Relaxed structures from a DFT study of an adlayer of acac on Si-terminated CoSi2(111)

They can include metastable forms and reference structures, such as a clean host or a free molecule. Learned potentials proposed many of the starting structures, and made any amorphous part.

A slab (C10Co36H14O4Si72), relaxed in rev-vdW-DF2 with the first 54 atoms held:
136
Lattice="11.3475 0 0 -5.6737 9.8272 0 0 0 30" pbc="T T F"
Si 0 2.184 6
Si 3.783 2.184 6
Si 7.565 2.184 6
Si -1.891 5.46 6
Si 1.891 5.46 6
Si 5.674 5.46 6
Si -3.782 8.735 6
Si 0 8.735 6
Si 3.783 8.735 6
Co 1.891 1.092 6.772
Co 5.674 1.092 6.772
Co 9.456 1.092 6.772
Co 0 4.368 6.772
Co 3.783 4.368 6.772
Co 7.565 4.368 6.772
Co -1.891 7.643 6.772
Co 1.891 7.643 6.772
Co 5.674 7.643 6.772
Si 0 0 7.544
Si 3.783 0 7.544
Si 7.565 0 7.544
Si -1.891 3.276 7.544
Si 1.891 3.276 7.544
Si 5.674 3.276 7.544
Si -3.783 6.552 7.544
Si 0 6.552 7.544
Si 3.783 6.552 7.544
Si 1.891 1.092 9.088
Si 5.674 1.092 9.088
Si 9.456 1.092 9.088
Si 0 4.368 9.088
Si 3.783 4.368 9.088
Si 7.565 4.368 9.088
Si -1.891 7.643 9.088
Si 1.891 7.643 9.088
Si 5.674 7.643 9.088
Co 0 0 9.861
Co 3.783 0 9.861
Co 7.565 0 9.861
Co -1.891 3.276 9.861
Co 1.891 3.276 9.861
Co 5.674 3.276 9.861
Co -3.783 6.552 9.861
Co 0 6.552 9.861
Co 3.783 6.552 9.861
Si 0 2.184 10.633
Si 3.783 2.184 10.633
Si 7.565 2.184 10.633
Si -1.891 5.46 10.633
Si 1.891 5.46 10.633
Si 5.674 5.46 10.633
Si -3.782 8.735 10.633
Si 0 8.735 10.633
Si 3.783 8.735 10.633
Si -1.864 3.26 12.189
Si 1.921 3.262 12.189
Si 5.708 3.264 12.182
Si -3.748 6.526 12.18
Si 0.014 6.528 12.194
Si 3.804 6.532 12.177
Si -5.647 9.814 12.185
Si -1.848 9.807 12.186
Si 1.912 9.821 12.191
Co 0.032 2.165 12.937
Co 3.814 2.163 12.933
Co 1.905 5.448 12.943
Co -3.741 8.726 12.931
Co 0.03 8.712 12.938
Co 3.796 8.725 12.938
Co 7.592 2.181 12.957
Co -1.875 5.431 12.974
Co 5.705 5.442 12.971
Si 5.699 7.636 13.598
Si 1.919 1.081 13.694
Si 5.697 1.082 13.694
Si 9.476 1.089 13.697
Si 0.014 4.349 13.713
Si 3.803 4.354 13.656
Si 7.574 4.36 13.744
Si -1.873 7.625 13.708
Si 1.914 7.627 13.716
Si 0.058 2.156 15.236
Si -3.741 8.743 15.248
Si 0.022 8.716 15.246
Si 3.792 2.165 15.252
Si 7.588 2.178 15.266
Si -1.872 5.444 15.295
Si 1.872 5.457 15.259
Si 5.678 5.455 15.319
Si 3.76 8.745 15.256
Co 5.673 7.682 15.828
Co 3.763 4.36 15.918
Co 1.921 1.079 16.017
Co 5.693 1.079 15.985
Co 9.475 1.098 16.003
Co 0.004 4.343 16.029
Co 7.549 4.37 16.05
Co -1.877 7.631 16.012
Co 1.91 7.63 16.035
Si -5.666 9.825 16.639
Si 7.569 0 16.671
Si -1.816 3.225 16.669
Si 1.907 3.276 16.673
Si 5.611 3.251 16.684
Si 3.807 6.525 16.698
Si 0.01 6.552 16.699
Si 7.524 6.608 16.662
Si -1.86 9.82 16.676
O 8.376 3.633 17.98
O 5.581 3.297 18.406
O 4.338 6.524 18.395
O 7.186 6.595 18.391
H 2.574 8.364 19.077
H -2.462 8.433 19.153
C 8.404 3.969 19.255
H -1.151 5.129 19.301
C 4.467 7.444 19.322
C 6.992 7.493 19.33
C 5.926 3.694 19.596
H -0.924 3.425 19.68
C -1.608 4.278 19.838
C 5.721 7.894 19.757
C 3.2 7.969 19.903
C 7.23 4.001 20.004
C -3.116 8.036 19.955
H 3.999 4.411 20.131
H 2.619 7.143 20.346
H -2.548 7.219 20.431
C 4.778 3.757 20.555
H 5.705 8.633 20.56
H 4.329 2.756 20.658
H -3.322 8.82 20.694
H 3.368 8.752 20.652
H -1.673 4.503 20.91
H 7.34 4.3 21.047
H 5.078 4.125 21.544

A slab (C10Co36H14O4Si72), relaxed in rev-vdW-DF2 with the first 54 atoms held:
136
Lattice="11.3475 0 0 -5.6737 9.8272 0 0 0 30" pbc="T T F"
Si 0 2.184 6
Si 3.783 2.184 6
Si 7.565 2.184 6
Si -1.891 5.46 6
Si 1.891 5.46 6
Si 5.674 5.46 6
Si -3.782 8.735 6
Si 0 8.735 6
Si 3.783 8.735 6
Co 1.891 1.092 6.772
Co 5.674 1.092 6.772
Co 9.456 1.092 6.772
Co 0 4.368 6.772
Co 3.783 4.368 6.772
Co 7.565 4.368 6.772
Co -1.891 7.643 6.772
Co 1.891 7.643 6.772
Co 5.674 7.643 6.772
Si 0 0 7.544
Si 3.783 0 7.544
Si 7.565 0 7.544
Si -1.891 3.276 7.544
Si 1.891 3.276 7.544
Si 5.674 3.276 7.544
Si -3.783 6.552 7.544
Si 0 6.552 7.544
Si 3.783 6.552 7.544
Si 1.891 1.092 9.088
Si 5.674 1.092 9.088
Si 9.456 1.092 9.088
Si 0 4.368 9.088
Si 3.783 4.368 9.088
Si 7.565 4.368 9.088
Si -1.891 7.643 9.088
Si 1.891 7.643 9.088
Si 5.674 7.643 9.088
Co 0 0 9.861
Co 3.783 0 9.861
Co 7.565 0 9.861
Co -1.891 3.276 9.861
Co 1.891 3.276 9.861
Co 5.674 3.276 9.861
Co -3.783 6.552 9.861
Co 0 6.552 9.861
Co 3.783 6.552 9.861
Si 0 2.184 10.633
Si 3.783 2.184 10.633
Si 7.565 2.184 10.633
Si -1.891 5.46 10.633
Si 1.891 5.46 10.633
Si 5.674 5.46 10.633
Si -3.782 8.735 10.633
Si 0 8.735 10.633
Si 3.783 8.735 10.633
Si 1.919 3.25 12.198
Si -1.848 3.256 12.183
Si 5.685 3.252 12.183
Si -3.754 6.547 12.193
Si 0.039 6.526 12.184
Si 3.808 6.529 12.185
Si -5.64 9.814 12.2
Si -1.868 9.807 12.186
Si 1.922 9.81 12.186
Co 7.59 2.169 12.937
Co 1.92 5.433 12.934
Co 5.69 5.448 12.939
Co -1.854 5.453 12.934
Co 0.028 8.709 12.916
Co 3.812 8.716 12.926
Co 0.039 2.161 12.97
Co 3.79 2.153 12.965
Co -3.757 8.73 12.966
Si 7.588 4.355 13.616
Si 5.692 1.073 13.681
Si 9.475 1.08 13.691
Si 3.806 4.341 13.717
Si 0.017 4.353 13.715
Si -1.867 7.642 13.717
Si 1.921 7.622 13.686
Si 5.696 7.634 13.715
Si 1.907 1.078 13.793
Si 1.91 5.45 15.234
Si 0.068 8.692 15.193
Si 3.796 8.718 15.228
Si 3.789 2.147 15.294
Si 0.048 2.157 15.297
Si 7.554 2.169 15.277
Si -1.859 5.498 15.253
Si 5.671 5.459 15.261
Si -3.749 8.744 15.29
Co 7.588 4.386 15.854
Co 5.649 1.039 15.973
Co 9.463 1.102 15.981
Co 3.819 4.345 16.023
Co -0.023 4.356 16.023
Co 1.929 7.617 15.998
Co 5.691 7.632 16.023
Co -1.856 7.705 16.044
Co 1.894 1.088 16.149
Si 1.89 3.373 16.645
Si -3.746 6.544 16.633
Si 1.904 9.817 16.639
Si 5.726 3.225 16.714
Si 9.408 3.262 16.747
Si 3.795 6.54 16.703
Si 0.025 6.555 16.666
Si 5.584 9.787 16.657
Si -1.412 9.588 17.193
O 2.821 0.571 17.994
O 6.105 3.22 18.441
O 8.988 3.299 18.471
O -0.617 9.247 18.763
H 1.36 2.582 19.094
H -0.736 5.271 19.087
H 0.536 1.035 19.203
H 4.331 5.017 19.166
C 2.663 0.905 19.264
C 6.245 4.136 19.369
C 8.773 4.247 19.35
C 1.397 1.598 19.604
C 7.492 4.627 19.776
C -1.353 4.885 19.923
C -0.866 9.737 19.937
C 4.975 4.623 19.979
C 3.638 0.627 20.219
H 4.425 3.773 20.415
H -0.736 4.124 20.429
H 7.464 5.387 20.558
H -1.586 5.697 20.621
H 6.772 0.233 20.659
H 1.294 1.736 20.687
H 5.134 5.397 20.739
H 0.48 8.431 20.954
C 0.198 9.495 20.954
H 3.462 0.96 21.24
H -0.111 9.804 21.96

A slab (C15Co36H21O6Si72), relaxed in rev-vdW-DF2 with the first 54 atoms held:
150
Lattice="11.3475 0 0 -5.6737 9.8272 0 0 0 30" pbc="T T F"
Si 0 2.184 6
Si 3.783 2.184 6
Si 7.565 2.184 6
Si -1.891 5.46 6
Si 1.891 5.46 6
Si 5.674 5.46 6
Si -3.782 8.735 6
Si 0 8.735 6
Si 3.783 8.735 6
Co 1.891 1.092 6.772
Co 5.674 1.092 6.772
Co 9.456 1.092 6.772
Co 0 4.368 6.772
Co 3.783 4.368 6.772
Co 7.565 4.368 6.772
Co -1.891 7.643 6.772
Co 1.891 7.643 6.772
Co 5.674 7.643 6.772
Si 0 0 7.544
Si 3.783 0 7.544
Si 7.565 0 7.544
Si -1.891 3.276 7.544
Si 1.891 3.276 7.544
Si 5.674 3.276 7.544
Si -3.783 6.552 7.544
Si 0 6.552 7.544
Si 3.783 6.552 7.544
Si 1.891 1.092 9.088
Si 5.674 1.092 9.088
Si 9.456 1.092 9.088
Si 0 4.368 9.088
Si 3.783 4.368 9.088
Si 7.565 4.368 9.088
Si -1.891 7.643 9.088
Si 1.891 7.643 9.088
Si 5.674 7.643 9.088
Co 0 0 9.861
Co 3.783 0 9.861
Co 7.565 0 9.861
Co -1.891 3.276 9.861
Co 1.891 3.276 9.861
Co 5.674 3.276 9.861
Co -3.783 6.552 9.861
Co 0 6.552 9.861
Co 3.783 6.552 9.861
Si 0 2.184 10.633
Si 3.783 2.184 10.633
Si 7.565 2.184 10.633
Si -1.891 5.46 10.633
Si 1.891 5.46 10.633
Si 5.674 5.46 10.633
Si -3.782 8.735 10.633
Si 0 8.735 10.633
Si 3.783 8.735 10.633
Si -1.858 3.275 12.175
Si 1.924 3.275 12.175
Si 5.707 3.275 12.175
Si -3.755 6.533 12.193
Si 0.028 6.533 12.193
Si 3.81 6.533 12.193
Si -5.648 9.808 12.174
Si -1.865 9.808 12.174
Si 1.917 9.808 12.174
Co 0.033 2.181 12.946
Co 3.815 2.181 12.946
Co 7.598 2.181 12.947
Co -1.865 5.45 12.949
Co 1.918 5.45 12.949
Co 5.7 5.45 12.949
Co -3.758 8.715 12.965
Co 0.024 8.714 12.965
Co 3.807 8.714 12.965
Si 1.913 1.088 13.588
Si 5.696 1.088 13.589
Si 9.478 1.088 13.589
Si 0.021 4.355 13.697
Si 3.803 4.355 13.697
Si 7.586 4.355 13.697
Si -1.877 7.633 13.698
Si 1.905 7.632 13.698
Si 5.688 7.632 13.698
Si -0.072 2.203 15.288
Si 3.711 2.202 15.288
Si 7.494 2.203 15.288
Si -1.88 5.457 15.263
Si 1.903 5.457 15.263
Si 5.686 5.457 15.263
Si -3.78 8.693 15.304
Si 0.003 8.692 15.303
Si 3.785 8.692 15.303
Co 1.799 1.072 15.812
Co 5.582 1.071 15.812
Co 9.364 1.071 15.812
Co 0.014 4.369 15.999
Co 3.797 4.369 15.999
Co 7.579 4.369 16
Co -1.89 7.633 16.006
Co 1.893 7.633 16.006
Co 5.675 7.633 16.006
Si 3.706 0.022 16.654
Si 7.489 0.022 16.654
Si 11.271 0.022 16.654
Si 1.895 3.267 16.69
Si 5.677 3.266 16.69
Si 9.46 3.266 16.69
Si -0.004 6.534 16.68
Si 3.779 6.534 16.68
Si 7.561 6.534 16.68
O 2.073 2.678 18.348
O 5.857 2.67 18.346
O 9.641 2.669 18.346
O 3.403 0.22 18.353
O 7.193 0.213 18.354
O 10.975 0.211 18.354
H -0.312 4.864 19.051
H 3.468 4.871 19.053
H 7.252 4.866 19.052
C -0.986 2.906 19.413
C 2.794 2.914 19.415
C 6.578 2.908 19.413
C -0.05 0.586 19.564
C 3.728 0.593 19.563
C 7.514 0.588 19.565
C -0.877 4.322 19.846
C 2.905 4.329 19.849
C 6.687 4.324 19.847
H -4.274 8.87 19.805
H -0.494 8.877 19.798
H 3.29 8.871 19.806
H -1.863 4.809 19.881
H 1.919 4.817 19.885
H 5.701 4.811 19.882
C -0.315 1.862 20.066
C 3.465 1.869 20.067
C 7.249 1.864 20.067
C -5.07 9.351 20.393
C -1.289 9.358 20.389
C 2.494 9.353 20.395
H -2.023 8.566 20.624
H 1.758 8.563 20.629
H 5.542 8.56 20.627
H -0.36 4.433 20.808
H 3.422 4.441 20.81
H 7.203 4.435 20.809
H 0.116 2.093 21.042
H 3.897 2.099 21.043
H 7.68 2.095 21.043
H -4.664 9.747 21.333
H -0.88 9.754 21.328
H 2.901 9.75 21.333

A slab (C15Co36H21O6Si72), relaxed in rev-vdW-DF2 with the first 54 atoms held:
150
Lattice="11.3475 0 0 -5.6737 9.8272 0 0 0 30" pbc="T T F"
Si 0 2.184 6
Si 3.783 2.184 6
Si 7.565 2.184 6
Si -1.891 5.46 6
Si 1.891 5.46 6
Si 5.674 5.46 6
Si -3.782 8.735 6
Si 0 8.735 6
Si 3.783 8.735 6
Co 1.891 1.092 6.772
Co 5.674 1.092 6.772
Co 9.456 1.092 6.772
Co 0 4.368 6.772
Co 3.783 4.368 6.772
Co 7.565 4.368 6.772
Co -1.891 7.643 6.772
Co 1.891 7.643 6.772
Co 5.674 7.643 6.772
Si 0 0 7.544
Si 3.783 0 7.544
Si 7.565 0 7.544
Si -1.891 3.276 7.544
Si 1.891 3.276 7.544
Si 5.674 3.276 7.544
Si -3.783 6.552 7.544
Si 0 6.552 7.544
Si 3.783 6.552 7.544
Si 1.891 1.092 9.088
Si 5.674 1.092 9.088
Si 9.456 1.092 9.088
Si 0 4.368 9.088
Si 3.783 4.368 9.088
Si 7.565 4.368 9.088
Si -1.891 7.643 9.088
Si 1.891 7.643 9.088
Si 5.674 7.643 9.088
Co 0 0 9.861
Co 3.783 0 9.861
Co 7.565 0 9.861
Co -1.891 3.276 9.861
Co 1.891 3.276 9.861
Co 5.674 3.276 9.861
Co -3.783 6.552 9.861
Co 0 6.552 9.861
Co 3.783 6.552 9.861
Si 0 2.184 10.633
Si 3.783 2.184 10.633
Si 7.565 2.184 10.633
Si -1.891 5.46 10.633
Si 1.891 5.46 10.633
Si 5.674 5.46 10.633
Si -3.782 8.735 10.633
Si 0 8.735 10.633
Si 3.783 8.735 10.633
Si -1.869 3.264 12.175
Si 1.914 3.263 12.176
Si 5.696 3.264 12.176
Si -3.755 6.537 12.188
Si 0.028 6.536 12.188
Si 3.81 6.536 12.188
Si -5.65 9.806 12.177
Si -1.868 9.806 12.177
Si 1.914 9.805 12.177
Co 1.917 5.45 12.942
Co -1.866 5.45 12.942
Co 5.699 5.45 12.942
Co 0.018 2.168 12.961
Co 3.8 2.168 12.961
Co 7.583 2.168 12.961
Co -3.757 8.715 12.959
Co 0.026 8.715 12.959
Co 3.808 8.714 12.958
Si 1.898 1.081 13.641
Si 5.68 1.081 13.639
Si 9.463 1.081 13.637
Si 0.02 4.355 13.668
Si 3.802 4.355 13.669
Si 7.585 4.355 13.669
Si -1.873 7.636 13.71
Si 1.909 7.635 13.71
Si 5.692 7.636 13.71
Si -0.031 2.193 15.289
Si 3.751 2.194 15.288
Si 7.533 2.194 15.288
Si -1.874 5.471 15.258
Si 1.909 5.472 15.257
Si 5.691 5.472 15.258
Si -3.752 8.692 15.27
Si 0.031 8.691 15.269
Si 3.814 8.691 15.269
Co 1.841 1.08 15.897
Co 5.624 1.08 15.895
Co 9.405 1.079 15.891
Co 0.02 4.379 15.945
Co 3.802 4.378 15.947
Co 7.585 4.378 15.947
Co -1.867 7.643 16.04
Co 1.915 7.643 16.039
Co 5.698 7.643 16.04
Si -1.916 9.819 16.632
Si 1.866 9.82 16.632
Si 5.645 9.821 16.634
Si -1.881 3.295 16.671
Si 1.9 3.297 16.672
Si 5.683 3.296 16.672
Si -3.772 6.534 16.684
Si 0.011 6.534 16.683
Si 3.793 6.535 16.685
O 3.215 0.757 18.152
O 7.002 0.754 18.156
O 10.79 0.753 18.162
O -1.783 3.312 18.406
O 1.991 3.315 18.407
O 5.778 3.312 18.407
H -3.773 8.297 19.015
H 0.015 8.292 19.013
H 3.802 8.293 19.017
C 2.589 0.469 19.267
C 6.372 0.466 19.268
C 10.158 0.467 19.273
C 1.709 2.808 19.579
C 5.492 2.806 19.578
C 9.276 2.807 19.578
H -2.144 8.402 19.66
H 1.641 8.401 19.668
H 5.424 8.403 19.68
C -3.135 8.875 19.714
C 0.648 8.872 19.716
C 4.431 8.874 19.722
C 1.946 1.49 19.98
C 5.727 1.487 19.979
C 9.511 1.489 19.981
H 0.309 4.355 19.994
H 4.092 4.354 19.99
H 7.874 4.354 19.984
C 1.111 3.811 20.519
C 4.892 3.808 20.517
C 8.674 3.811 20.513
H -3.544 8.784 20.729
H 0.233 8.781 20.728
H 4.012 8.784 20.733
H -1.914 4.564 20.788
H 1.872 4.563 20.792
H 5.652 4.559 20.792
H 1.548 1.216 20.958
H 5.325 1.213 20.956
H 9.108 1.216 20.958
H 0.724 3.347 21.435
H 4.502 3.344 21.432
H 8.283 3.349 21.429

A slab (C15Co36H21O6Si72), relaxed in rev-vdW-DF2 with the first 54 atoms held:
150
Lattice="11.3475 0 0 -5.6737 9.8272 0 0 0 30" pbc="T T F"
Si 0 2.184 6
Si 3.783 2.184 6
Si 7.565 2.184 6
Si -1.891 5.46 6
Si 1.891 5.46 6
Si 5.674 5.46 6
Si -3.782 8.735 6
Si 0 8.735 6
Si 3.783 8.735 6
Co 1.891 1.092 6.772
Co 5.674 1.092 6.772
Co 9.456 1.092 6.772
Co 0 4.368 6.772
Co 3.783 4.368 6.772
Co 7.565 4.368 6.772
Co -1.891 7.643 6.772
Co 1.891 7.643 6.772
Co 5.674 7.643 6.772
Si 0 0 7.544
Si 3.783 0 7.544
Si 7.565 0 7.544
Si -1.891 3.276 7.544
Si 1.891 3.276 7.544
Si 5.674 3.276 7.544
Si -3.783 6.552 7.544
Si 0 6.552 7.544
Si 3.783 6.552 7.544
Si 1.891 1.092 9.088
Si 5.674 1.092 9.088
Si 9.456 1.092 9.088
Si 0 4.368 9.088
Si 3.783 4.368 9.088
Si 7.565 4.368 9.088
Si -1.891 7.643 9.088
Si 1.891 7.643 9.088
Si 5.674 7.643 9.088
Co 0 0 9.861
Co 3.783 0 9.861
Co 7.565 0 9.861
Co -1.891 3.276 9.861
Co 1.891 3.276 9.861
Co 5.674 3.276 9.861
Co -3.783 6.552 9.861
Co 0 6.552 9.861
Co 3.783 6.552 9.861
Si 0 2.184 10.633
Si 3.783 2.184 10.633
Si 7.565 2.184 10.633
Si -1.891 5.46 10.633
Si 1.891 5.46 10.633
Si 5.674 5.46 10.633
Si -3.782 8.735 10.633
Si 0 8.735 10.633
Si 3.783 8.735 10.633
Si -1.857 3.277 12.175
Si 1.925 3.277 12.175
Si 5.708 3.277 12.175
Si -3.754 6.535 12.193
Si 0.028 6.535 12.193
Si 3.811 6.535 12.193
Si -5.647 9.809 12.174
Si -1.865 9.809 12.174
Si 1.918 9.809 12.174
Co 0.034 2.183 12.947
Co 3.817 2.183 12.947
Co 7.599 2.183 12.946
Co -1.864 5.452 12.948
Co 1.918 5.453 12.948
Co 5.701 5.452 12.949
Co -3.757 8.716 12.965
Co 0.025 8.716 12.965
Co 3.808 8.716 12.964
Si 1.914 1.09 13.588
Si 5.697 1.09 13.588
Si 9.479 1.09 13.589
Si 0.021 4.357 13.696
Si 3.804 4.357 13.696
Si 7.586 4.357 13.696
Si -1.876 7.635 13.697
Si 1.906 7.635 13.698
Si 5.688 7.635 13.698
Si -0.071 2.207 15.289
Si 3.712 2.208 15.288
Si 7.494 2.207 15.288
Si -1.879 5.462 15.263
Si 1.903 5.463 15.263
Si 5.685 5.462 15.263
Si -3.78 8.697 15.303
Si 0.003 8.698 15.303
Si 3.785 8.698 15.303
Co 1.8 1.076 15.812
Co 5.582 1.077 15.812
Co 9.365 1.076 15.812
Co 0.014 4.374 15.998
Co 3.796 4.375 15.998
Co 7.579 4.374 15.997
Co -1.89 7.638 16.005
Co 1.893 7.639 16.007
Co 5.675 7.639 16.007
Si 3.707 0.028 16.655
Si 7.489 0.028 16.657
Si 11.271 0.028 16.657
Si -1.888 3.271 16.688
Si 1.895 3.271 16.688
Si 5.677 3.271 16.688
Si -0.003 6.539 16.679
Si 3.779 6.539 16.68
Si 7.561 6.539 16.679
O 2.078 2.672 18.343
O 5.857 2.681 18.344
O 9.64 2.678 18.344
O 3.42 0.214 18.356
O 7.197 0.225 18.357
O 10.984 0.222 18.357
H -0.312 4.877 19.041
H 3.47 4.871 19.041
H 7.252 4.879 19.041
C -0.985 2.92 19.41
C 2.799 2.913 19.409
C 6.579 2.923 19.41
C -0.045 0.602 19.567
C 3.738 0.595 19.566
C 7.518 0.604 19.566
C -0.878 4.338 19.838
C 2.906 4.331 19.839
C 6.686 4.34 19.839
H -4.266 8.889 19.815
H -0.482 8.883 19.813
H 3.299 8.893 19.81
H -1.865 4.825 19.87
H 1.919 4.817 19.872
H 5.7 4.828 19.87
C -0.312 1.88 20.065
C 3.472 1.872 20.064
C 7.252 1.882 20.065
C -5.064 9.372 20.401
C -1.28 9.364 20.399
C 2.502 9.374 20.398
H -2.015 8.573 20.634
H 1.769 8.582 20.634
H 5.549 8.581 20.637
H 3.423 4.446 20.8
H -0.363 4.453 20.8
H 7.203 4.455 20.8
H 0.119 2.115 21.04
H 3.902 2.107 21.04
H 7.683 2.116 21.04
H -4.659 9.772 21.339
H -0.876 9.764 21.338
H 2.908 9.774 21.336

A slab (C15Co36H21O6Si72), relaxed in rev-vdW-DF2 with the first 54 atoms held:
150
Lattice="11.3475 0 0 -5.6737 9.8272 0 0 0 30" pbc="T T F"
Si 0 2.184 6
Si 3.783 2.184 6
Si 7.565 2.184 6
Si -1.891 5.46 6
Si 1.891 5.46 6
Si 5.674 5.46 6
Si -3.782 8.735 6
Si 0 8.735 6
Si 3.783 8.735 6
Co 1.891 1.092 6.772
Co 5.674 1.092 6.772
Co 9.456 1.092 6.772
Co 0 4.368 6.772
Co 3.783 4.368 6.772
Co 7.565 4.368 6.772
Co -1.891 7.643 6.772
Co 1.891 7.643 6.772
Co 5.674 7.643 6.772
Si 0 0 7.544
Si 3.783 0 7.544
Si 7.565 0 7.544
Si -1.891 3.276 7.544
Si 1.891 3.276 7.544
Si 5.674 3.276 7.544
Si -3.783 6.552 7.544
Si 0 6.552 7.544
Si 3.783 6.552 7.544
Si 1.891 1.092 9.088
Si 5.674 1.092 9.088
Si 9.456 1.092 9.088
Si 0 4.368 9.088
Si 3.783 4.368 9.088
Si 7.565 4.368 9.088
Si -1.891 7.643 9.088
Si 1.891 7.643 9.088
Si 5.674 7.643 9.088
Co 0 0 9.861
Co 3.783 0 9.861
Co 7.565 0 9.861
Co -1.891 3.276 9.861
Co 1.891 3.276 9.861
Co 5.674 3.276 9.861
Co -3.783 6.552 9.861
Co 0 6.552 9.861
Co 3.783 6.552 9.861
Si 0 2.184 10.633
Si 3.783 2.184 10.633
Si 7.565 2.184 10.633
Si -1.891 5.46 10.633
Si 1.891 5.46 10.633
Si 5.674 5.46 10.633
Si -3.782 8.735 10.633
Si 0 8.735 10.633
Si 3.783 8.735 10.633
Si -1.859 3.272 12.188
Si 1.898 3.256 12.182
Si 5.691 3.26 12.179
Si -3.75 6.545 12.199
Si 0.015 6.531 12.181
Si 3.807 6.541 12.182
Si -5.633 9.814 12.195
Si -1.872 9.802 12.183
Si 1.91 9.815 12.183
Co 3.783 2.169 12.911
Co 1.907 5.438 12.925
Co 5.685 5.457 12.941
Co 3.818 8.732 12.942
Co 0.018 2.171 12.952
Co 7.589 2.176 12.953
Co -1.868 5.466 12.98
Co -3.745 8.719 12.969
Co 0 8.713 12.956
Si 7.581 4.363 13.635
Si 1.9 7.635 13.596
Si 1.906 1.081 13.726
Si 5.682 1.083 13.659
Si 9.471 1.094 13.706
Si 0.016 4.358 13.716
Si 3.8 4.357 13.675
Si 5.704 7.644 13.712
Si -1.867 7.635 13.796
Si 3.774 2.207 15.178
Si 1.926 5.414 15.233
Si 5.694 5.439 15.248
Si 7.557 2.145 15.297
Si 0.044 2.158 15.277
Si -1.813 5.482 15.316
Si -3.718 8.746 15.288
Si 0.019 8.712 15.3
Si 3.842 8.746 15.261
Co 1.962 7.627 15.82
Co 5.622 1.058 15.937
Co 7.635 4.351 15.889
Co 9.472 1.088 16.004
Co 0.032 4.337 16.023
Co 3.827 4.353 15.991
Co 5.709 7.645 16.024
Co 1.97 1.065 16.065
Co -1.837 7.609 16.156
Si 3.799 6.542 16.627
Si 7.544 6.5 16.552
Si 0.036 0.015 16.675
Si 5.689 3.223 16.651
Si 1.938 3.264 16.669
Si 0.143 6.522 16.72
Si 1.853 9.818 16.683
Si -1.869 3.248 16.799
Si 3.852 0.534 17.206
O -1.88 8.685 17.981
O 6.547 3.265 18.199
O 0.453 6.849 18.447
O 1.673 9.439 18.396
O 9.465 3.184 18.576
O 3.957 1.38 18.792
H 5.455 5.737 19.032
H 9.757 0.431 19.057
H 1.392 4.487 19.053
H -1.742 6.295 19.054
H -3.44 6.746 19.209
C -2.109 8.395 19.249
C 6.569 3.952 19.305
C 1.447 6.605 19.277
C 2.468 8.91 19.297
H 4.457 4.326 19.378
C 5.403 4.816 19.648
C -2.423 6.983 19.574
C 2.375 7.57 19.682
C 8.995 3.425 19.767
C 9.148 0.006 19.883
C 1.47 5.237 19.866
C 3.823 0.898 19.991
C 7.713 3.887 20.107
C -2.082 9.373 20.241
H 8.626 0.858 20.348
H 3.097 7.241 20.432
H -0.42 2.82 20.488
H 0.583 5.097 20.502
H 2.372 5.056 20.465
H 4.128 9.346 20.619
H 5.41 5.106 20.708
H -2.385 6.812 20.658
H 3.212 2.716 20.929
C -1.356 3.23 20.885
C 3.927 1.896 21.099
H 4.936 2.339 21.103
H 7.612 4.264 21.128
H -2.231 9.052 21.271
H -1.145 4.192 21.381
H 9.597 2.555 21.659
H 3.734 1.438 22.076
